Relaxed point defects in LuBiO4 (P2/c)

Each is one defect in a periodic cell, named by the atoms that it adds and removes. Nearby atoms may have rearranged, and its site needn't be the most stable one. Unless it was free, the lattice is the bulk crystal's, which may come from another functional.

O in place of one Lu atom (Bi16Lu15O65, charge +1), loosely relaxed in r2SCAN:
96
Lattice="0 10.8295 0 -10.3644 5.4148 -0.2305 -0.6888 5.4148 10.7856" pbc="T T T"
O -6.396 8.361 0.02
O -9.466 5.19 0.105
O -9.083 10.637 0.088
O -6.591 13.768 0.084
O -3.897 5.206 0.16
O -1.256 8.505 0.151
O -3.758 10.69 0.168
O -0.108 0.625 0.582
Bi -7.893 9.306 1.127
Lu -10.441 12.184 1.082
Lu -5.234 6.731 1.218
Lu -5.338 12.12 1.246
Bi -2.731 4.002 1.408
Bi -2.699 9.375 1.355
Bi -7.795 14.818 1.437
O -6.3 5.086 2.239
O -9.38 13.782 2.217
O -1.323 5.187 2.303
O -6.654 10.529 2.253
O -4.088 8.332 2.45
O -4.188 13.73 2.395
O -9.097 8.377 2.526
O -1.528 10.648 2.493
O -6.525 7.794 2.731
O -1.591 2.678 2.839
O -1.486 7.913 2.812
O -9.365 11.137 2.797
O -6.766 13.315 2.768
O -8.962 16.201 2.797
O -3.981 5.598 2.886
O -4.191 11.057 2.899
Bi -8.02 6.897 3.827
Lu -10.603 9.5 3.801
Lu -10.601 14.945 3.788
Lu -5.455 9.482 3.909
Bi -2.806 12.218 3.872
Bi -2.806 6.85 4.017
Bi -8.062 12.177 3.956
Lu -5.403 14.897 3.991
O -6.716 11.045 4.962
O -9.415 13.325 5.007
O -6.823 16.454 4.974
O -1.553 5.636 5.078
O -9.394 7.84 5.064
O -1.612 11.06 5.084
O -4.141 13.28 5.12
O -4.208 7.879 5.16
O -6.784 8.328 5.402
O -6.795 13.726 5.438
O -1.602 8.316 5.511
O -9.4 10.598 5.502
O -9.555 15.96 5.506
O -4.269 5.171 5.6
O -4.313 10.542 5.605
O -1.529 13.764 5.562
Lu -10.792 12.109 6.538
Bi -8.175 14.845 6.513
Lu -5.624 6.707 6.614
Bi -8.18 9.312 6.563
Bi -3.006 9.364 6.623
Lu -5.591 12.142 6.61
Bi -2.989 14.75 6.625
Lu -0.448 12.116 6.747
O -6.897 15.982 7.647
O -7.037 10.627 7.672
O -9.523 13.746 7.702
O -9.629 19.171 7.662
O -1.754 5.112 7.757
O -1.819 10.557 7.79
O -4.407 13.799 7.803
O -4.419 8.419 7.865
O -7.036 7.908 8.114
O -6.888 13.318 8.137
O -1.788 7.844 8.189
O -1.849 13.242 8.208
O -9.621 16.484 8.171
O -9.722 11.111 8.326
O -4.582 11.111 8.319
O -4.422 16.558 8.297
Bi -8.352 12.383 9.213
Lu -0.625 14.789 9.283
Lu -5.716 14.972 9.314
Bi -8.4 17.679 9.32
Bi -3.374 7.146 9.358
Lu -0.616 9.54 9.442
Lu -5.91 9.575 9.373
Bi -3.243 12.223 9.363
O -7.073 16.489 10.326
O -9.811 18.78 10.347
O -1.84 11.199 10.417
O -9.698 13.434 10.412
O -1.723 16.569 10.435
O -4.894 7.9 10.489
O -7.37 11.046 10.462
O -4.528 13.352 10.548
O -2.286 8.488 10.675

O in place of one Lu atom (Bi16Lu15O65, charge -1), loosely relaxed in r2SCAN:
96
Lattice="0 10.8295 0 -10.3644 5.4148 -0.2305 -0.6888 5.4148 10.7856" pbc="T T T"
O -6.377 8.32 0.005
O -6.445 13.745 -0.022
O -9.135 10.661 0.118
O -3.855 5.161 0.15
O -1.224 8.349 0.24
O -4.163 10.508 0.266
O -9.128 5.346 0.367
Bi -7.875 9.334 1.068
Lu -5.209 6.704 1.191
Bi -2.667 9.477 1.17
Lu -5.344 12.111 1.196
Bi -7.79 14.677 1.22
Bi -2.682 3.884 1.325
O -9.859 6.085 1.418
Lu -0.101 6.749 1.377
O -6.706 10.559 2.243
O -6.627 5.166 2.257
O -1.429 5.177 2.328
O -4.243 13.801 2.308
O -9.314 13.86 2.318
O -3.957 8.333 2.392
O -9.029 8.51 2.592
O -6.467 7.832 2.687
O -1.788 10.503 2.707
O -6.737 13.286 2.691
O -9.419 16.518 2.704
O -1.637 2.644 2.909
O -4.122 5.635 2.887
O -1.358 7.822 2.919
O -9.427 11.172 2.854
O -4.357 11.194 2.935
Bi -7.967 6.989 3.839
Bi -2.842 6.85 3.925
Lu -5.412 9.494 3.857
Bi -2.838 12.131 3.909
Bi -8.048 12.201 3.918
Lu -5.419 14.907 3.909
Lu -0.284 4.105 4.055
Lu -0.349 9.477 4.071
O -6.725 11.044 4.946
O -6.775 16.489 4.922
O -9.4 13.32 5.033
O -1.634 5.652 5.093
O -9.383 7.898 5.116
O -4.199 7.879 5.124
O -4.135 13.304 5.092
O -1.561 11.12 5.154
O -6.785 8.343 5.361
O -6.788 13.735 5.375
O -9.452 16.021 5.372
O -9.417 10.615 5.513
O -4.32 5.14 5.585
O -1.599 8.354 5.559
O -4.246 10.561 5.551
O -1.515 13.805 5.629
Lu -10.788 12.132 6.53
Bi -8.198 14.809 6.475
Lu -5.582 6.704 6.606
Bi -8.187 9.332 6.554
Lu -5.574 12.142 6.579
Bi -2.993 14.807 6.635
Bi -3.012 9.363 6.671
Lu -0.439 12.167 6.761
O -6.957 10.579 7.63
O -6.925 15.976 7.588
O -1.715 5.148 7.749
O -9.569 13.789 7.665
O -4.414 8.367 7.821
O -1.8 10.588 7.793
O -4.391 13.774 7.77
O -9.597 19.22 7.772
O -6.992 7.883 8.064
O -6.94 13.295 8.078
O -9.64 16.508 8.148
O -1.786 7.858 8.194
O -4.497 11.088 8.26
O -1.792 13.317 8.291
O -4.438 16.527 8.292
O -9.717 11.138 8.354
Lu -10.964 14.948 9.208
Bi -8.411 17.73 9.242
Lu -5.772 9.517 9.305
Bi -8.333 12.345 9.269
Lu -5.757 14.941 9.255
Bi -3.178 6.909 9.422
Bi -3.181 12.208 9.359
Lu -0.69 14.956 9.464
O -7.187 16.46 10.284
O -7.168 11.026 10.351
O -1.808 11.161 10.423
O -9.645 13.505 10.366
O -9.714 18.866 10.449
O -4.688 7.818 10.491
O -4.52 13.326 10.47
O -2.223 16.241 10.459
O -2.131 8.437 10.702

O in place of one Lu atom (Bi16Lu15O65, charge -3), loosely relaxed in r2SCAN:
96
Lattice="0 10.8295 0 -10.3644 5.4148 -0.2305 -0.6888 5.4148 10.7856" pbc="T T T"
O -6.493 13.782 -0.05
O -3.755 5.18 0.129
O -6.33 8.352 0.074
O -1.199 8.346 0.245
O -9.152 10.551 0.157
O -4.138 10.537 0.277
Bi -7.862 9.273 1.121
Lu -10.447 12.14 1.143
Lu -5.182 6.741 1.23
Bi -2.644 9.474 1.164
Lu -5.386 12.142 1.199
Bi -7.865 14.765 1.166
Bi -2.672 3.856 1.342
O -9.977 6.398 1.659
O -6.611 5.187 2.208
O -1.406 5.151 2.316
O -6.741 10.594 2.267
O -9.373 13.929 2.273
O -4.306 13.851 2.265
O -3.948 8.363 2.415
O -9.413 16.515 2.64
O -6.497 7.871 2.684
O -9.054 8.555 2.652
O -1.835 10.498 2.75
O -6.781 13.324 2.684
O -4.098 5.644 2.9
O -1.355 7.823 2.905
O -9.436 11.202 2.855
O -4.4 11.229 2.939
O -1.728 2.668 2.967
Bi -7.977 6.936 3.885
Bi -2.845 6.889 3.941
Lu -5.443 9.498 3.853
Bi -8.035 12.196 3.918
Lu -5.435 14.924 3.912
Bi -2.873 12.094 3.969
Lu -0.302 4.118 4.071
Lu -0.328 9.497 4.073
O -6.672 16.49 4.935
O -6.716 11.05 4.971
O -9.408 13.326 5
O -1.62 5.682 5.072
O -4.23 7.882 5.128
O -4.17 13.301 5.111
O -9.391 7.94 5.198
O -1.492 11.161 5.153
O -6.791 8.351 5.37
O -6.804 13.731 5.393
O -9.397 16.027 5.382
O -1.64 8.392 5.525
O -9.402 10.642 5.456
O -4.193 10.589 5.52
O -4.278 5.136 5.605
O -1.526 13.823 5.67
Bi -8.227 9.329 6.539
Bi -8.224 14.769 6.541
Lu -5.592 6.683 6.608
Lu -5.611 12.147 6.608
Lu -10.785 17.586 6.56
Lu -0.448 6.745 6.705
Bi -3.029 9.364 6.711
Bi -3.018 14.773 6.702
O -9.738 13.851 7.583
O -6.914 15.95 7.605
O -6.976 10.543 7.653
O -1.733 5.156 7.77
O -4.454 8.359 7.8
O -1.779 10.576 7.8
O -4.479 13.763 7.788
O -9.592 19.217 7.828
O -6.994 7.856 8.054
O -9.713 11.161 8.11
O -7.094 13.275 8.087
O -1.844 7.852 8.174
O -4.456 11.05 8.219
O -9.616 16.492 8.163
O -1.854 13.304 8.283
O -4.448 16.501 8.318
Lu -10.93 14.906 9.216
Lu -5.754 9.483 9.305
Bi -8.366 12.118 9.323
Lu -5.812 14.915 9.295
Bi -8.401 17.734 9.256
Bi -3.175 6.87 9.446
Bi -3.187 12.158 9.399
Lu -0.627 14.953 9.464
O -6.823 11.172 10.267
O -9.578 13.463 10.321
O -7.182 16.467 10.301
O -1.762 11.141 10.413
O -4.682 7.816 10.494
O -9.431 10.519 10.504
O -4.488 13.347 10.488
O -2.178 16.238 10.5
O -9.771 18.688 10.478
O -2.112 8.387 10.718

O in place of one Lu atom (Bi16Lu15O65, charge -2, atomic moments summing to 0.9 μB), loosely relaxed in r2SCAN:
96
Lattice="0 10.8295 0 -10.3644 5.4148 -0.2305 -0.6888 5.4148 10.7856" pbc="T T T"
O -8.815 5.165 -0.189
O -6.481 13.764 -0.066
O -3.769 5.172 0.138
O -6.345 8.329 0.075
O -1.219 8.337 0.227
O -9.17 10.57 0.155
O -4.15 10.524 0.273
Bi -7.853 9.315 1.092
Bi -7.856 14.737 1.131
Lu -5.179 6.729 1.223
Bi -2.647 9.477 1.159
Lu -5.372 12.138 1.197
Bi -2.671 3.853 1.339
Lu -0.097 6.742 1.372
O -9.962 6.428 1.663
O -6.724 5.22 2.247
O -1.406 5.145 2.323
O -6.721 10.588 2.272
O -4.31 13.858 2.266
O -9.391 13.991 2.253
O -3.944 8.358 2.409
O -6.446 7.851 2.714
O -8.977 8.571 2.683
O -1.817 10.499 2.74
O -6.795 13.325 2.666
O -9.434 11.22 2.848
O -9.563 16.691 2.772
O -1.688 2.634 2.931
O -4.115 5.637 2.899
O -1.362 7.814 2.911
O -4.383 11.233 2.937
Bi -2.851 6.873 3.94
Bi -7.931 6.994 3.889
Lu -5.414 9.504 3.859
Bi -8.021 12.185 3.922
Lu -5.447 14.921 3.905
Bi -2.854 12.092 3.967
Lu -0.294 4.119 4.062
Lu -0.336 9.472 4.082
O -6.698 16.516 4.921
O -6.696 11.054 4.968
O -9.394 13.312 5.003
O -1.626 5.663 5.073
O -4.218 7.883 5.133
O -4.151 13.307 5.103
O -9.37 7.903 5.172
O -1.495 11.139 5.157
O -6.781 8.36 5.37
O -6.794 13.738 5.391
O -9.385 16.016 5.366
O -1.633 8.368 5.533
O -9.394 10.618 5.453
O -4.185 10.587 5.525
O -4.295 5.132 5.601
O -1.514 13.81 5.65
Bi -8.209 9.33 6.548
Bi -8.229 14.752 6.536
Lu -5.582 6.685 6.616
Lu -5.6 12.146 6.611
Lu -10.784 17.574 6.551
Lu -0.446 6.729 6.711
Bi -3.02 9.353 6.702
Bi -3.012 14.767 6.679
O -6.951 10.533 7.645
O -9.743 13.851 7.581
O -6.915 15.941 7.588
O -1.733 5.144 7.76
O -4.443 8.357 7.8
O -1.782 10.572 7.795
O -4.466 13.766 7.779
O -9.59 19.218 7.804
O -6.991 7.85 8.049
O -9.699 11.155 8.129
O -7.098 13.264 8.094
O -1.835 7.841 8.18
O -4.461 11.063 8.232
O -9.622 16.491 8.161
O -1.843 13.299 8.271
O -4.451 16.501 8.318
Lu -10.945 14.91 9.21
Bi -8.398 17.724 9.243
Lu -5.737 9.485 9.301
Lu -5.807 14.906 9.284
Bi -3.176 6.869 9.443
Bi -8.374 12.132 9.354
Bi -3.183 12.174 9.393
Lu -0.63 14.956 9.459
O -6.863 11.129 10.291
O -9.598 13.474 10.342
O -7.201 16.446 10.304
O -1.778 11.138 10.415
O -4.684 7.808 10.489
O -4.506 13.336 10.481
O -2.181 16.237 10.5
O -9.762 18.701 10.462
O -2.113 8.378 10.719

O in place of one Bi atom (Bi15Lu16O65, charge -1), loosely relaxed in r2SCAN:
96
Lattice="0 10.8295 0 -10.3644 5.4148 -0.2305 -0.6888 5.4148 10.7856" pbc="T T T"
O -6.484 13.804 -0.119
O -3.762 5.243 0.051
O -3.961 10.604 0.087
O -1.336 2.939 0.242
O -9.175 5.132 0.209
O -1.174 8.379 0.318
O -8.728 10.453 0.451
Lu -5.316 6.797 1.113
Lu -5.26 12.208 1.051
Lu -10.398 6.791 1.24
Bi -2.674 9.452 1.199
O -7.872 9.696 1.17
Bi -7.856 14.74 1.173
Lu -10.457 12.199 1.299
Bi -2.678 4.03 1.372
O -7.034 10.458 1.881
O -6.543 5.134 2.145
O -4.202 13.823 2.247
O -4.027 8.375 2.325
O -1.379 5.165 2.484
O -1.581 10.638 2.532
O -9.237 13.806 2.461
O -9.278 8.274 2.589
O -6.682 13.229 2.556
O -6.459 7.785 2.732
O -4.043 5.642 2.777
O -4.312 11.087 2.754
O -1.6 2.511 2.926
O -9.318 16.469 2.9
O -1.421 7.887 2.976
O -9.426 11.162 2.959
Bi -8.036 6.999 3.803
Lu -5.444 9.415 3.823
Lu -5.45 14.944 3.829
Lu -10.603 9.463 3.932
Bi -2.916 12.077 3.934
Bi -8.06 12.363 3.888
Bi -2.835 6.792 3.998
Lu -0.266 9.543 4.151
O -6.704 11.076 4.716
O -6.846 16.492 4.875
O -4.231 7.892 5.046
O -4.216 13.303 4.972
O -9.423 13.312 5.145
O -1.625 5.64 5.204
O -9.363 7.855 5.249
O -1.596 11.101 5.183
O -6.836 13.759 5.244
O -6.798 8.376 5.33
O -4.218 10.584 5.448
O -4.286 5.173 5.48
O -1.618 8.347 5.638
O -9.449 10.573 5.569
O -1.574 13.782 5.706
O -9.581 15.942 5.661
Lu -5.633 6.713 6.509
Lu -5.586 12.153 6.485
Bi -8.202 14.721 6.549
Bi -8.195 9.308 6.585
Lu -10.769 12.122 6.634
Bi -3.016 9.427 6.682
Bi -3.015 14.88 6.677
Lu -0.451 12.145 6.884
O -6.811 10.525 7.47
O -4.478 13.81 7.641
O -6.946 15.985 7.563
O -4.428 8.367 7.723
O -9.605 13.793 7.804
O -1.733 5.15 7.879
O -1.807 10.567 7.916
O -7.038 13.267 7.886
O -9.57 19.18 7.883
O -6.977 7.895 7.996
O -4.44 11.122 8.188
O -4.407 16.488 8.165
O -1.806 7.873 8.326
O -9.558 11.082 8.268
O -1.821 13.288 8.393
O -9.699 16.497 8.419
Lu -5.767 9.555 9.213
Lu -5.8 14.888 9.201
Bi -8.365 12.418 9.339
Lu -10.953 14.825 9.317
Bi -8.346 17.781 9.253
Lu -10.951 20.351 9.307
Bi -3.206 6.796 9.392
Bi -3.123 12.085 9.454
O -7.093 11.049 10.243
O -6.987 16.575 10.182
O -4.618 7.907 10.398
O -9.942 13.202 10.414
O -4.452 13.357 10.434
O -7.128 13.687 10.542
O -1.726 11.074 10.61
O -1.997 16.452 10.592
O -9.723 18.651 10.581

O in place of one Bi atom (Bi15Lu16O65, charge -3), loosely relaxed in r2SCAN:
96
Lattice="0 10.8295 0 -10.3644 5.4148 -0.2305 -0.6888 5.4148 10.7856" pbc="T T T"
O -1.346 2.93 0.078
O -9.185 5.114 0.089
O -1.249 8.37 0.1
O -6.447 13.702 0.077
O -4.014 5.165 0.294
O -9.348 10.297 0.333
O -4.047 10.53 0.268
Bi -7.803 14.841 1.137
O -8.592 9.45 1.181
Lu -0.081 1.329 1.262
Bi -2.701 3.95 1.281
Lu -5.372 6.799 1.251
Bi -2.672 9.393 1.282
Lu -5.354 12.075 1.311
Lu -0.086 6.755 1.354
O -9.457 8.652 1.964
O -9.262 13.853 2.235
O -6.665 5.247 2.332
O -1.552 5.24 2.406
O -1.371 10.585 2.352
O -4.075 8.384 2.481
O -4.06 13.762 2.487
O -6.655 10.852 2.587
O -6.671 13.476 2.744
O -1.44 2.503 2.797
O -1.457 7.936 2.781
O -9.329 16.655 2.762
O -6.565 7.878 2.86
O -4.03 11.047 2.914
O -9.567 11.274 2.917
O -4.209 5.721 2.964
Bi -7.916 12.13 3.741
Lu -10.537 14.956 3.763
Bi -7.956 6.83 3.916
Bi -2.833 6.873 3.935
Lu -5.516 9.553 3.931
Lu -0.273 4.147 4.015
Bi -2.795 12.278 3.973
Lu -5.412 14.945 3.953
O -9.425 7.922 4.871
O -1.53 11.071 5.049
O -9.223 13.307 4.979
O -6.723 16.466 5.03
O -1.628 5.66 5.095
O -4.161 7.878 5.225
O -6.902 11.042 5.206
O -4.17 13.278 5.166
O -6.82 8.328 5.507
O -1.52 8.361 5.471
O -9.554 10.527 5.49
O -6.617 13.779 5.452
O -1.587 13.761 5.535
O -9.365 16.027 5.458
O -4.282 10.557 5.621
O -4.294 5.125 5.667
Lu -10.727 12.148 6.481
Bi -8.129 14.699 6.499
Lu -10.732 17.541 6.487
Bi -2.98 9.316 6.629
Bi -8.149 9.534 6.585
Lu -5.596 6.71 6.685
Lu -5.556 12.125 6.68
Bi -2.974 14.79 6.707
O -9.63 13.827 7.617
O -6.781 10.517 7.737
O -1.753 10.567 7.719
O -7.02 15.993 7.703
O -9.476 19.145 7.673
O -1.674 5.157 7.772
O -4.371 8.365 7.883
O -4.358 13.764 7.904
O -7.038 13.26 7.991
O -9.454 11.047 8.117
O -6.874 7.854 8.203
O -1.802 7.866 8.158
O -1.735 13.301 8.207
O -9.732 16.517 8.282
O -4.458 16.468 8.33
O -4.456 11.113 8.398
Bi -8.312 17.644 9.232
Lu -10.896 20.337 9.183
Bi -3.208 6.888 9.372
Lu -5.758 9.49 9.399
Lu -0.601 9.462 9.399
Bi -8.327 12.323 9.373
Bi -3.147 12.329 9.401
Lu -5.882 14.878 9.399
O -10.054 13.089 10.126
O -7.238 10.887 10.431
O -7.102 16.482 10.381
O -9.731 18.632 10.389
O -1.933 11.063 10.472
O -2.012 16.444 10.466
O -4.59 7.866 10.591
O -4.517 13.319 10.616
O -7.162 13.553 10.632

O in place of one Bi atom (Bi15Lu16O65, charge -2, atomic moments summing to 0.9 μB), loosely relaxed in r2SCAN:
96
Lattice="0 10.8295 0 -10.3644 5.4148 -0.2305 -0.6888 5.4148 10.7856" pbc="T T T"
O -6.5 8.151 -0.138
O -1.339 2.935 0.08
O -9.191 5.106 0.088
O -1.258 8.369 0.111
O -6.446 13.705 0.074
O -4 5.166 0.289
O -4.058 10.524 0.271
O -9.244 10.297 0.356
Bi -7.802 14.838 1.133
Lu -0.099 1.304 1.245
O -8.512 9.463 1.188
Bi -2.697 3.95 1.282
Lu -5.378 6.793 1.254
Bi -2.688 9.388 1.279
Lu -5.36 12.072 1.304
Lu -0.104 6.78 1.371
O -9.341 8.684 1.976
O -9.256 13.856 2.246
O -6.665 5.234 2.336
O -1.393 10.59 2.346
O -1.533 5.233 2.396
O -4.079 8.38 2.483
O -4.043 13.756 2.488
O -6.716 10.821 2.553
O -6.654 13.454 2.744
O -1.411 2.511 2.792
O -1.462 7.944 2.794
O -9.337 16.673 2.754
O -6.575 7.868 2.862
O -4.068 11.06 2.925
O -9.57 11.275 2.918
O -4.197 5.719 2.964
Bi -7.923 12.147 3.747
Lu -10.542 14.968 3.765
Bi -7.956 6.814 3.931
Bi -2.842 6.886 3.94
Lu -5.528 9.547 3.933
Lu -0.296 4.167 4.043
Bi -2.797 12.288 3.956
Lu -5.409 14.94 3.957
O -9.431 7.93 4.851
O -1.539 11.082 5.042
O -9.237 13.309 4.98
O -6.718 16.457 5.033
O -1.637 5.679 5.095
O -4.175 7.88 5.215
O -6.902 11.04 5.189
O -4.169 13.276 5.163
O -6.631 13.771 5.446
O -6.83 8.324 5.507
O -1.534 8.367 5.471
O -9.557 10.53 5.499
O -1.593 13.771 5.537
O -9.365 16.032 5.457
O -4.294 10.549 5.624
O -4.294 5.122 5.671
Lu -10.734 12.149 6.483
Bi -8.132 14.702 6.497
Lu -10.735 17.545 6.484
Bi -2.99 9.321 6.624
Bi -8.15 9.534 6.587
Lu -5.601 6.706 6.685
Lu -5.555 12.126 6.677
Bi -2.984 14.785 6.714
O -9.628 13.823 7.62
O -6.778 10.518 7.729
O -1.747 10.554 7.708
O -7.022 15.993 7.7
O -9.478 19.145 7.668
O -1.673 5.146 7.765
O -4.365 8.359 7.883
O -4.363 13.759 7.903
O -7.034 13.263 8
O -9.459 11.05 8.123
O -6.87 7.857 8.2
O -1.801 7.854 8.163
O -1.738 13.291 8.215
O -9.732 16.515 8.291
O -4.455 16.464 8.332
O -4.445 11.108 8.396
Bi -8.308 17.655 9.221
Lu -10.898 20.33 9.178
Bi -3.213 6.888 9.366
Lu -5.759 9.492 9.396
Lu -0.615 9.45 9.371
Bi -8.328 12.322 9.37
Bi -3.144 12.32 9.411
Lu -5.887 14.876 9.396
O -10.043 13.11 10.151
O -7.232 10.896 10.43
O -7.109 16.483 10.374
O -9.731 18.62 10.399
O -1.895 11.064 10.472
O -2.018 16.441 10.453
O -4.587 7.859 10.59
O -4.525 13.311 10.612

Lu in place of one O atom (Bi16Lu17O63, charge +1), relaxed in r2SCAN:
96
Lattice="0 10.8295 0 -10.3644 5.4148 -0.2305 -0.6888 5.4148 10.7856" pbc="T T T"
O -8.965 5.171 -0.083
O -1.347 2.872 0.048
O -1.303 8.197 0.034
O -6.519 8.421 0.016
O -6.49 13.855 0.039
O -9.182 10.5 0.11
O -3.926 10.774 0.059
O -3.911 5.256 0.219
Lu -10.377 6.721 0.761
Bi -2.7 3.937 1.233
Lu -5.254 6.829 1.231
Lu -5.312 12.176 1.202
Bi -7.945 14.748 1.206
Lu -0.123 6.638 1.324
Bi -7.909 9.368 1.251
Bi -2.659 9.472 1.278
O -6.77 5.252 2.318
O -9.478 8.302 2.279
O -6.631 10.642 2.258
O -1.434 5.034 2.401
O -9.216 13.604 2.367
O -9.928 16.153 2.431
O -4.004 8.293 2.545
O -4.05 13.776 2.492
O -6.583 8.042 2.627
O -1.624 12.778 2.582
O -6.625 13.355 2.728
O -9.235 11.032 2.774
O -4.157 11.041 2.82
O -4.202 5.658 2.888
O -1.408 7.754 2.862
Lu -10.452 17.656 3.749
Bi -7.686 6.769 3.873
Lu -5.421 9.519 3.9
Lu -10.584 9.795 3.928
Bi -7.968 12.248 3.886
Lu -5.434 14.932 3.94
Bi -2.95 6.867 3.977
Bi -3.118 12.274 4.048
Lu -0.266 9.172 4.081
O -1.603 10.987 4.805
O -6.641 11.107 4.935
O -1.542 5.778 5.046
O -9.398 13.275 5.039
O -6.545 16.418 5.083
O -4.275 7.921 5.211
O -9.59 8.097 5.24
O -4.421 13.336 5.197
O -1.791 13.661 5.267
O -6.838 8.327 5.389
O -6.877 13.77 5.415
O -9.548 16.041 5.396
O -4.123 5.198 5.524
O -9.32 10.734 5.486
O -1.69 8.319 5.557
O -4.192 10.666 5.578
Bi -8.254 9.326 6.566
Bi -8.242 14.827 6.55
Lu -5.588 6.727 6.681
Bi -3.073 9.323 6.707
Lu -5.666 12.158 6.688
Bi -3.054 14.751 6.705
Lu -0.459 6.745 6.767
Lu -0.466 12.123 6.96
O -1.594 4.994 7.642
O -9.672 13.822 7.643
O -1.747 10.511 7.712
O -7.009 10.58 7.653
O -7.028 16.049 7.689
O -4.508 13.813 7.838
O -9.581 19.143 7.844
O -4.494 8.409 7.872
O -6.988 7.916 8.113
O -7.047 13.344 8.094
O -1.912 7.795 8.229
O -9.685 11.091 8.158
O -1.921 13.262 8.154
O -9.683 16.502 8.239
O -4.379 16.458 8.195
O -4.466 11.137 8.327
Bi -8.356 12.219 9.231
Lu -5.811 9.584 9.337
Lu -5.838 14.984 9.335
Bi -8.382 17.73 9.271
Lu -0.629 9.474 9.406
Lu -0.624 14.863 9.422
Bi -3.311 6.826 9.475
Bi -3.237 12.299 9.514
O -6.991 11.191 10.33
O -9.744 13.316 10.311
O -1.928 16.407 10.402
O -7.14 16.555 10.358
O -1.973 10.965 10.456
O -9.769 18.689 10.494
O -4.637 8.014 10.561
O -4.608 13.455 10.597

Lu in place of one O atom (Bi16Lu17O63, charge +3), loosely relaxed in r2SCAN:
96
Lattice="0 10.8295 0 -10.3644 5.4148 -0.2305 -0.6888 5.4148 10.7856" pbc="T T T"
O -6.556 8.346 -0.006
O -9.069 10.58 0.05
O -6.411 13.769 0.001
O -1.349 2.98 0.067
O -3.897 5.211 0.124
O -9.065 5.218 0.173
O -1.264 8.373 0.24
O -3.943 10.552 0.214
Lu -0.109 1.432 0.981
Bi -7.831 14.699 1.144
Lu -5.228 6.802 1.166
Bi -7.867 9.402 1.247
Lu -5.223 12.133 1.199
Bi -2.711 4.007 1.258
Lu -0.099 6.697 1.358
Bi -2.546 9.547 1.37
O -9.327 8.173 2.227
O -6.552 10.64 2.238
O -6.743 5.225 2.297
O -1.397 5.091 2.361
O -3.938 8.402 2.421
O -0.835 10.525 2.417
O -9.213 13.751 2.402
O -4.015 13.76 2.461
O -6.429 8.037 2.631
O -9.21 10.969 2.738
O -6.612 13.323 2.665
O -4.171 5.664 2.833
O -3.848 11.042 2.805
O -1.481 7.719 2.879
O -1.427 2.387 2.965
Lu -10.32 17.386 3.679
Bi -7.982 12.251 3.849
Bi -7.586 6.836 3.861
Lu -5.35 9.578 3.862
Lu -5.46 14.931 3.907
Lu -0.29 4.247 4.11
Bi -2.958 6.791 4.054
Lu -0.377 9.066 4.146
Bi -3.018 12.379 4.136
O -6.671 11.083 4.887
O -9.457 13.145 5.011
O -1.511 5.735 5.065
O -9.652 7.933 5.116
O -4.336 7.927 5.115
O -1.549 11.162 5.055
O -4.494 13.335 5.12
O -6.576 16.378 5.104
O -9.494 15.921 5.188
O -6.845 8.325 5.374
O -6.927 13.739 5.358
O -4.121 5.251 5.524
O -9.399 10.6 5.496
O -4.189 10.686 5.532
O -1.765 8.289 5.607
O -1.862 13.768 5.569
Bi -8.224 14.865 6.507
Bi -8.259 9.305 6.581
Lu -10.778 12.129 6.56
Lu -5.701 12.135 6.634
Lu -5.605 6.712 6.665
Bi -3.086 9.422 6.733
Bi -3.092 14.889 6.835
Lu -0.567 12.254 6.946
O -6.982 10.541 7.616
O -9.647 13.852 7.593
O -6.998 16.01 7.696
O -1.704 5.17 7.818
O -4.431 8.324 7.844
O -1.785 10.601 7.771
O -4.498 13.75 7.802
O -9.639 19.192 7.819
O -7.028 7.884 8.077
O -7.022 13.311 8.089
O -9.643 16.512 8.105
O -1.811 7.902 8.247
O -4.453 11.033 8.226
O -9.67 11.098 8.245
O -1.89 13.361 8.342
O -4.422 16.425 8.255
Lu -10.948 14.96 9.154
Bi -3.236 6.888 9.34
Lu -5.821 9.521 9.287
Bi -8.339 12.261 9.269
Lu -5.814 14.903 9.344
Bi -8.367 17.643 9.266
Lu -10.966 20.346 9.282
Bi -3.266 12.222 9.424
O -7.062 11.081 10.341
O -9.802 13.339 10.253
O -7.05 16.519 10.34
O -4.602 7.9 10.513
O -1.89 11.111 10.455
O -4.617 13.32 10.488
O -2.053 16.451 10.486
O -9.711 18.721 10.481
